Relaxed structures from a DFT study of Y on Mo's site at the top of the slip by 1/2[11-1] on (112) in Mo (Im-3m)

They can include metastable forms and reference structures, such as a clean host or a free molecule. Learned potentials proposed many of the starting structures, and made any amorphous part.

A guest at one site (Mo101Y), relaxed in r2SCAN with the slip held:
102
Lattice="0 -8.9119 0 8.1861 4.4559 0 0.6458 -2.228 22.0509" pbc="T T T"
Mo 0.91 -6.685 0.536
Mo 3.638 -6.684 0.537
Mo 0.91 -2.226 0.537
Mo 3.636 -2.228 0.536
Mo 6.369 -2.228 0.538
Mo 6.367 2.229 0.535
Mo 1.816 -4.457 1.815
Mo 4.548 -4.457 1.819
Mo 7.273 -4.456 1.817
Mo 1.822 0 1.823
Mo 4.551 0.001 1.82
Mo 7.277 0.001 1.818
Mo 2.73 -6.688 3.104
Mo 2.731 -2.224 3.104
Mo 5.454 -2.222 3.098
Mo 8.188 -2.23 3.101
Mo 5.454 2.223 3.101
Mo 8.187 2.229 3.099
Mo 0.906 -8.912 4.381
Mo 0.911 -4.455 4.38
Mo 3.635 -4.455 4.369
Mo 6.37 -4.457 4.384
Mo 3.636 0 4.405
Mo 6.37 0 4.391
Mo 7.268 -2.243 5.648
Mo 1.819 -6.684 5.665
Mo 4.555 -6.682 5.669
Mo 1.818 -2.228 5.666
Mo 4.556 -2.232 5.668
Mo 7.271 2.244 5.651
Mo 2.737 -4.456 6.91
Mo 5.413 -4.455 6.909
Mo 2.742 -0.002 6.929
Mo 5.49 0.001 6.948
Mo 8.191 0 6.931
Mo 8.171 -4.456 6.953
Mo 3.664 -6.691 8.225
Mo 0.881 -6.623 8.19
Mo 0.879 -2.29 8.193
Mo 3.665 -2.22 8.224
Mo 6.371 -2.245 8.229
Mo 6.369 2.245 8.228
Mo 1.824 -4.451 9.468
Mo 4.463 -4.457 9.513
Mo 7.013 -4.458 9.519
Mo 4.806 0.003 9.524
Mo 7.367 -0.003 9.56
Y 1.814 -8.913 9.678
Mo 4.283 -6.67 11.039
Mo 4.277 -2.242 11.037
Mo 7.035 -2.227 11.041
Mo 7.03 2.224 11.041
Mo 1.54 -6.501 11.108
Mo 1.539 -2.409 11.115
Mo 2.48 -4.456 12.331
Mo 5.204 -4.457 12.324
Mo 7.947 -4.456 12.334
Mo 5.18 0 12.305
Mo 7.885 0 12.383
Mo 2.465 -8.911 12.461
Mo 0.638 -6.668 13.64
Mo 3.388 -6.679 13.642
Mo 6.098 -6.679 13.619
Mo 0.637 -2.243 13.641
Mo 3.388 -2.234 13.641
Mo 6.098 -2.233 13.617
Mo 1.56 -8.912 14.901
Mo 1.552 -4.457 14.912
Mo 4.282 -4.455 14.893
Mo 7.016 -4.455 14.889
Mo 4.297 0 14.901
Mo 6.998 -0.001 14.898
Mo 2.466 -6.685 16.185
Mo 5.196 -6.68 16.183
Mo 2.464 -2.226 16.185
Mo 5.195 -2.232 16.182
Mo 7.92 -2.231 16.179
Mo 7.92 2.231 16.18
Mo 0.644 -8.912 17.468
Mo 3.376 -8.912 17.461
Mo 0.643 -4.456 17.464
Mo 3.377 -4.456 17.467
Mo 6.105 -4.456 17.462
Mo 6.102 -0.001 17.464
Mo 1.556 -6.683 18.748
Mo 4.285 -6.682 18.746
Mo 7.013 -6.684 18.748
Mo 1.555 -2.23 18.747
Mo 4.283 -2.23 18.747
Mo 7.013 -2.227 18.748
Mo 2.465 -8.911 20.029
Mo 2.465 -4.456 20.027
Mo 5.196 -4.456 20.028
Mo 7.923 -4.456 20.025
Mo 5.192 0.001 20.027
Mo 7.921 -0.001 20.029
Mo 0.645 -6.684 21.307
Mo 3.375 -6.683 21.308
Mo 6.103 -6.683 21.306
Mo 0.647 -2.228 21.309
Mo 3.375 -2.228 21.308
Mo 6.102 -2.229 21.308

A guest at one site (Mo101Y), relaxed in r2SCAN with the slip held:
102
Lattice="0 -8.9119 0 8.1861 4.4559 0 0.6458 -2.228 22.0509" pbc="T T T"
Mo 0.911 -6.685 0.538
Mo 3.641 -6.684 0.531
Mo 0.908 -2.228 0.533
Mo 3.639 -2.228 0.535
Mo 6.363 -2.228 0.533
Mo 6.367 2.229 0.534
Mo 1.821 -4.458 1.818
Mo 4.543 -4.46 1.815
Mo 7.279 -4.456 1.815
Mo 1.822 0.002 1.82
Mo 4.543 0.005 1.816
Mo 7.279 -0.001 1.815
Mo 2.721 -6.684 3.117
Mo 2.73 -2.229 3.096
Mo 5.464 -2.228 3.099
Mo 8.179 -2.228 3.091
Mo 5.46 2.228 3.108
Mo 8.189 2.229 3.099
Mo 0.909 -8.918 4.383
Mo 6.359 -4.451 4.373
Mo 0.91 -4.449 4.383
Mo 3.645 -4.448 4.38
Mo 3.646 -0.009 4.38
Mo 6.36 -0.004 4.373
Mo 1.833 -6.684 5.621
Mo 4.548 -6.683 5.674
Mo 1.829 -2.228 5.658
Mo 4.536 -2.227 5.656
Mo 7.27 -2.229 5.67
Mo 7.272 2.228 5.672
Mo 5.463 -4.457 6.934
Mo 8.164 -4.512 6.918
Mo 2.746 -4.45 6.946
Mo 2.745 -0.005 6.945
Mo 5.463 0 6.933
Mo 8.163 0.056 6.918
Mo 3.741 -6.683 8.245
Mo 0.909 -2.229 8.24
Mo 3.673 -2.228 8.196
Mo 6.259 -2.229 8.247
Mo 6.363 2.228 8.245
Y 0.884 -6.683 8.365
Mo 4.557 -4.464 9.544
Mo 7.231 -4.504 9.55
Mo 4.556 0.009 9.541
Mo 1.853 -4.291 9.598
Mo 1.863 -0.164 9.597
Mo 7.227 0.046 9.552
Mo 4.248 -2.228 11.019
Mo 1.593 -6.681 11.137
Mo 4.312 -6.685 11.064
Mo 1.539 -2.227 11.098
Mo 7.006 -2.232 11.061
Mo 7.006 2.229 11.071
Mo 5.191 -4.457 12.33
Mo 7.918 -4.447 12.335
Mo 5.194 -0.001 12.329
Mo 7.917 -0.008 12.332
Mo 2.469 -8.906 12.352
Mo 2.472 -4.461 12.353
Mo 0.647 -6.683 13.622
Mo 3.389 -6.685 13.636
Mo 6.107 -6.684 13.631
Mo 0.642 -2.228 13.641
Mo 3.368 -2.228 13.62
Mo 6.094 -2.228 13.605
Mo 1.555 -8.908 14.896
Mo 1.555 -4.459 14.894
Mo 4.288 -4.455 14.894
Mo 7.011 -4.453 14.889
Mo 4.286 -0.001 14.892
Mo 7.01 -0.004 14.89
Mo 2.464 -6.684 16.174
Mo 5.196 -6.684 16.178
Mo 2.466 -2.228 16.177
Mo 5.193 -2.229 16.171
Mo 7.919 -2.228 16.168
Mo 7.923 2.229 16.175
Mo 0.644 -8.911 17.459
Mo 3.376 -8.913 17.459
Mo 0.645 -4.457 17.459
Mo 3.375 -4.455 17.458
Mo 6.103 -4.454 17.459
Mo 6.104 -0.001 17.458
Mo 1.556 -6.683 18.74
Mo 4.284 -6.684 18.741
Mo 7.012 -6.685 18.743
Mo 1.555 -2.229 18.74
Mo 4.285 -2.228 18.741
Mo 7.012 -2.227 18.743
Mo 2.465 -8.912 20.022
Mo 2.466 -4.455 20.024
Mo 5.193 -4.456 20.022
Mo 7.925 -4.456 20.023
Mo 5.191 0 20.024
Mo 7.922 0 20.022
Mo 0.645 -6.685 21.304
Mo 3.372 -6.684 21.302
Mo 6.105 -6.683 21.301
Mo 0.646 -2.227 21.305
Mo 3.373 -2.228 21.302
Mo 6.105 -2.229 21.302

A guest at one site (Mo101Y), relaxed in r2SCAN with the slip held:
102
Lattice="0 -8.9119 0 8.1861 4.4559 0 0.6458 -2.228 22.0509" pbc="T T T"
Mo 0.911 -6.685 0.529
Mo 3.64 -6.684 0.533
Mo 0.911 -2.227 0.53
Mo 3.641 -2.227 0.534
Mo 6.363 -2.225 0.53
Mo 6.363 2.224 0.529
Mo 1.823 -4.455 1.819
Mo 4.549 -4.457 1.813
Mo 7.278 -4.456 1.81
Mo 1.813 0.001 1.803
Mo 4.543 0 1.83
Mo 7.282 0 1.825
Mo 2.726 -6.676 3.099
Mo 2.726 -2.237 3.099
Mo 5.467 -2.237 3.097
Mo 8.179 -2.232 3.088
Mo 5.467 2.236 3.097
Mo 8.179 2.233 3.089
Mo 3.656 0 4.319
Mo 0.889 -8.913 4.372
Mo 0.907 -4.457 4.401
Mo 3.65 -4.456 4.384
Mo 6.357 -4.455 4.374
Mo 6.371 0.001 4.389
Mo 1.795 -6.615 5.644
Mo 1.795 -2.297 5.645
Mo 4.569 -6.664 5.675
Mo 4.569 -2.247 5.672
Mo 7.279 -2.229 5.674
Mo 7.279 2.228 5.674
Mo 5.475 -4.455 6.948
Mo 8.112 -4.456 6.947
Mo 2.726 -4.455 6.966
Y 2.734 -0.002 6.989
Mo 5.536 0 6.964
Mo 8.161 0 6.963
Mo 0.886 -6.663 8.278
Mo 3.662 -6.613 8.306
Mo 3.663 -2.298 8.311
Mo 0.881 -2.249 8.279
Mo 6.369 -2.226 8.261
Mo 6.369 2.226 8.261
Mo 4.572 -4.457 9.518
Mo 7.273 -4.454 9.54
Mo 1.778 -8.913 9.64
Mo 1.77 -4.458 9.555
Mo 4.603 0.003 9.578
Mo 7.291 -0.001 9.563
Mo 1.566 -6.658 11.074
Mo 4.271 -6.689 11.071
Mo 1.572 -2.255 11.072
Mo 4.268 -2.224 11.07
Mo 7.016 -2.222 11.054
Mo 7.012 2.224 11.053
Mo 2.464 -4.456 12.343
Mo 5.19 -4.456 12.319
Mo 7.923 -4.457 12.312
Mo 5.197 0.001 12.33
Mo 7.921 0 12.337
Mo 2.466 -8.912 12.352
Mo 0.642 -6.685 13.622
Mo 3.378 -6.684 13.625
Mo 6.104 -6.682 13.616
Mo 0.642 -2.228 13.621
Mo 3.378 -2.227 13.625
Mo 6.103 -2.23 13.615
Mo 1.553 -8.912 14.885
Mo 1.555 -4.456 14.888
Mo 4.286 -4.456 14.886
Mo 7.011 -4.456 14.881
Mo 4.287 0 14.888
Mo 7.012 0 14.886
Mo 2.465 -6.685 16.171
Mo 5.194 -6.683 16.17
Mo 2.463 -2.228 16.171
Mo 5.194 -2.229 16.172
Mo 7.923 -2.228 16.169
Mo 7.923 2.228 16.169
Mo 0.644 -8.911 17.455
Mo 3.374 -8.911 17.453
Mo 0.645 -4.457 17.455
Mo 3.374 -4.456 17.454
Mo 6.105 -4.455 17.453
Mo 6.104 -0.001 17.453
Mo 1.555 -6.683 18.737
Mo 4.286 -6.683 18.737
Mo 7.011 -6.685 18.737
Mo 1.557 -2.228 18.738
Mo 4.284 -2.228 18.734
Mo 7.011 -2.228 18.74
Mo 2.466 -8.912 20.019
Mo 2.466 -4.456 20.019
Mo 5.191 -4.456 20.018
Mo 7.923 -4.456 20.017
Mo 5.191 0 20.018
Mo 7.924 0 20.017
Mo 0.646 -6.684 21.299
Mo 3.373 -6.684 21.3
Mo 6.104 -6.684 21.299
Mo 0.643 -2.228 21.298
Mo 3.376 -2.229 21.304
Mo 6.106 -2.228 21.296

A guest at one site (Mo101Y), relaxed in r2SCAN with the slip held:
102
Lattice="0 -8.9119 0 8.1861 4.4559 0 0.6458 -2.228 22.0509" pbc="T T T"
Y 0.91 -6.684 0.543
Mo 3.716 -6.684 0.55
Mo 0.91 -2.228 0.544
Mo 3.663 -2.228 0.532
Mo 6.289 -2.228 0.538
Mo 6.343 2.228 0.557
Mo 4.545 -4.456 1.849
Mo 4.544 0.001 1.849
Mo 7.253 -4.475 1.851
Mo 1.846 -4.384 1.874
Mo 1.846 -0.073 1.874
Mo 7.253 0.018 1.852
Mo 2.732 -2.227 3.122
Mo 5.453 -2.228 3.134
Mo 5.466 2.228 3.149
Mo 8.171 2.227 3.141
Mo 2.749 -6.683 3.158
Mo 8.174 -2.228 3.203
Mo 0.911 -8.921 4.428
Mo 3.646 -4.461 4.436
Mo 6.358 -4.465 4.429
Mo 0.912 -4.446 4.428
Mo 3.646 0.005 4.437
Mo 6.357 0.009 4.429
Mo 1.826 -6.684 5.723
Mo 4.547 -6.684 5.72
Mo 1.817 -2.228 5.706
Mo 4.544 -2.228 5.702
Mo 7.278 -2.228 5.697
Mo 7.275 2.228 5.714
Mo 2.727 -4.455 6.983
Mo 5.46 -4.452 6.982
Mo 8.185 -4.455 6.977
Mo 2.727 -0.001 6.983
Mo 5.461 -0.005 6.982
Mo 8.184 -0.001 6.976
Mo 0.906 -6.684 8.259
Mo 3.644 -6.683 8.267
Mo 0.909 -2.228 8.267
Mo 3.638 -2.228 8.267
Mo 6.366 -2.228 8.27
Mo 6.367 2.228 8.265
Mo 1.82 -8.91 9.539
Mo 1.816 -4.458 9.54
Mo 4.547 -4.456 9.542
Mo 7.277 -4.454 9.544
Mo 4.548 0 9.545
Mo 7.279 -0.002 9.544
Mo 1.554 -6.684 11.038
Mo 4.282 -6.683 11.042
Mo 1.557 -2.228 11.038
Mo 4.286 -2.227 11.04
Mo 7.01 -2.229 11.043
Mo 7.015 2.228 11.039
Mo 2.464 -8.913 12.311
Mo 2.465 -4.455 12.315
Mo 5.192 -4.456 12.314
Mo 7.925 -4.456 12.314
Mo 5.193 0.001 12.317
Mo 7.923 0.001 12.314
Mo 0.647 -6.684 13.599
Mo 3.372 -6.684 13.597
Mo 6.104 -6.684 13.597
Mo 0.646 -2.227 13.598
Mo 3.373 -2.228 13.597
Mo 6.104 -2.228 13.598
Mo 1.558 -8.912 14.867
Mo 1.554 -4.456 14.865
Mo 4.284 -4.456 14.865
Mo 7.009 -4.456 14.864
Mo 4.286 0 14.862
Mo 7.013 0 14.865
Mo 5.19 -6.687 16.147
Mo 5.19 -2.225 16.147
Mo 7.924 -2.228 16.147
Mo 7.924 2.228 16.146
Mo 2.466 -6.684 16.152
Mo 2.467 -2.228 16.152
Mo 0.639 -8.912 17.421
Mo 3.371 -8.912 17.448
Mo 0.649 -4.456 17.44
Mo 3.376 -4.456 17.432
Mo 6.104 -4.456 17.427
Mo 6.109 0 17.445
Mo 1.554 -6.676 18.718
Mo 4.293 -6.674 18.716
Mo 7.005 -6.678 18.709
Mo 1.553 -2.237 18.718
Mo 4.294 -2.238 18.716
Mo 7.005 -2.233 18.708
Mo 2.48 -8.912 19.936
Mo 2.479 -4.456 20.004
Mo 5.186 -4.455 19.995
Mo 7.9 -4.456 19.984
Mo 5.199 0.001 20.01
Mo 7.918 -0.001 20.024
Mo 3.399 -6.665 21.289
Mo 6.106 -6.683 21.293
Mo 3.399 -2.247 21.288
Mo 6.105 -2.23 21.293
Mo 8.805 -2.156 21.265
Mo 8.805 2.157 21.266

A guest at one site (Mo101Y), relaxed in r2SCAN with the slip held:
102
Lattice="0 -8.9119 0 8.1861 4.4559 0 0.6458 -2.228 22.0509" pbc="T T T"
Mo 0.936 -6.755 0.587
Mo 3.636 -6.682 0.562
Mo 0.937 -2.157 0.586
Mo 3.636 -2.229 0.562
Mo 6.343 -2.247 0.565
Mo 6.343 2.247 0.565
Mo 1.823 0.001 1.833
Mo 4.543 0 1.846
Mo 1.84 -4.456 1.871
Mo 4.556 -4.456 1.861
Mo 7.263 -4.457 1.853
Mo 7.262 0 1.919
Mo 2.736 -6.678 3.149
Mo 2.737 -2.233 3.149
Mo 5.448 -2.237 3.141
Mo 8.187 -2.237 3.14
Mo 5.448 2.237 3.142
Mo 8.188 2.237 3.14
Mo 0.907 -8.912 4.419
Mo 0.916 -4.456 4.437
Mo 3.638 -4.456 4.431
Mo 6.365 -4.456 4.426
Mo 3.633 -0.001 4.414
Mo 6.37 0 4.41
Mo 1.818 -6.683 5.71
Mo 4.55 -6.688 5.711
Mo 1.817 -2.228 5.711
Mo 4.551 -2.225 5.711
Mo 7.275 -2.227 5.705
Mo 7.274 2.227 5.705
Mo 2.733 -4.456 6.979
Mo 5.458 -4.456 6.975
Mo 8.187 -4.456 6.976
Mo 2.729 0 6.977
Mo 5.455 0 6.979
Mo 8.182 0 6.974
Mo 0.908 -6.683 8.26
Mo 3.637 -6.683 8.264
Mo 0.91 -2.229 8.26
Mo 3.639 -2.229 8.264
Mo 6.368 -2.228 8.264
Mo 6.368 2.228 8.264
Mo 1.818 -8.914 9.533
Mo 1.816 -4.455 9.534
Mo 4.551 -4.456 9.537
Mo 7.276 -4.457 9.534
Mo 4.549 0.001 9.536
Mo 7.277 0.002 9.54
Mo 1.555 -6.686 11.03
Mo 4.282 -6.684 11.034
Mo 1.556 -2.227 11.036
Mo 4.281 -2.228 11.033
Mo 7.016 -2.229 11.036
Mo 7.014 2.23 11.037
Mo 2.464 -8.912 12.306
Mo 2.464 -4.456 12.306
Mo 5.193 -4.455 12.306
Mo 7.922 -4.455 12.31
Mo 5.195 -0.001 12.306
Mo 7.923 -0.001 12.31
Mo 0.65 -6.684 13.596
Mo 3.377 -6.684 13.591
Mo 6.103 -6.684 13.594
Mo 0.645 -2.228 13.595
Mo 3.374 -2.228 13.595
Mo 6.099 -2.228 13.592
Mo 1.557 -8.911 14.865
Mo 1.556 -4.457 14.865
Mo 4.281 -4.459 14.859
Mo 7.014 -4.456 14.859
Mo 4.281 0.004 14.86
Mo 7.014 -0.001 14.86
Mo 2.467 -2.228 16.144
Mo 5.193 -2.228 16.139
Mo 7.915 -2.228 16.133
Mo 2.462 -6.684 16.16
Mo 5.199 -6.683 16.156
Mo 7.925 2.228 16.152
Mo 0.644 -8.921 17.43
Mo 3.384 -8.921 17.429
Mo 6.095 -4.45 17.422
Mo 0.645 -4.447 17.43
Mo 3.384 -4.447 17.429
Mo 6.096 -0.005 17.421
Mo 1.57 -6.684 18.652
Mo 4.289 -6.684 18.724
Mo 7.009 -6.685 18.737
Mo 1.569 -2.227 18.717
Mo 4.276 -2.228 18.709
Mo 6.992 -2.228 18.699
Mo 2.489 -8.931 20.005
Mo 5.196 -4.455 20.008
Mo 7.895 -4.527 19.984
Mo 2.489 -4.436 20.006
Mo 5.196 -0.001 20.008
Mo 7.895 0.071 19.983
Y 0.646 -6.684 21.311
Mo 3.451 -6.684 21.315
Mo 6.079 -6.684 21.323
Mo 0.646 -2.228 21.311
Mo 3.399 -2.228 21.299
Mo 6.027 -2.228 21.307
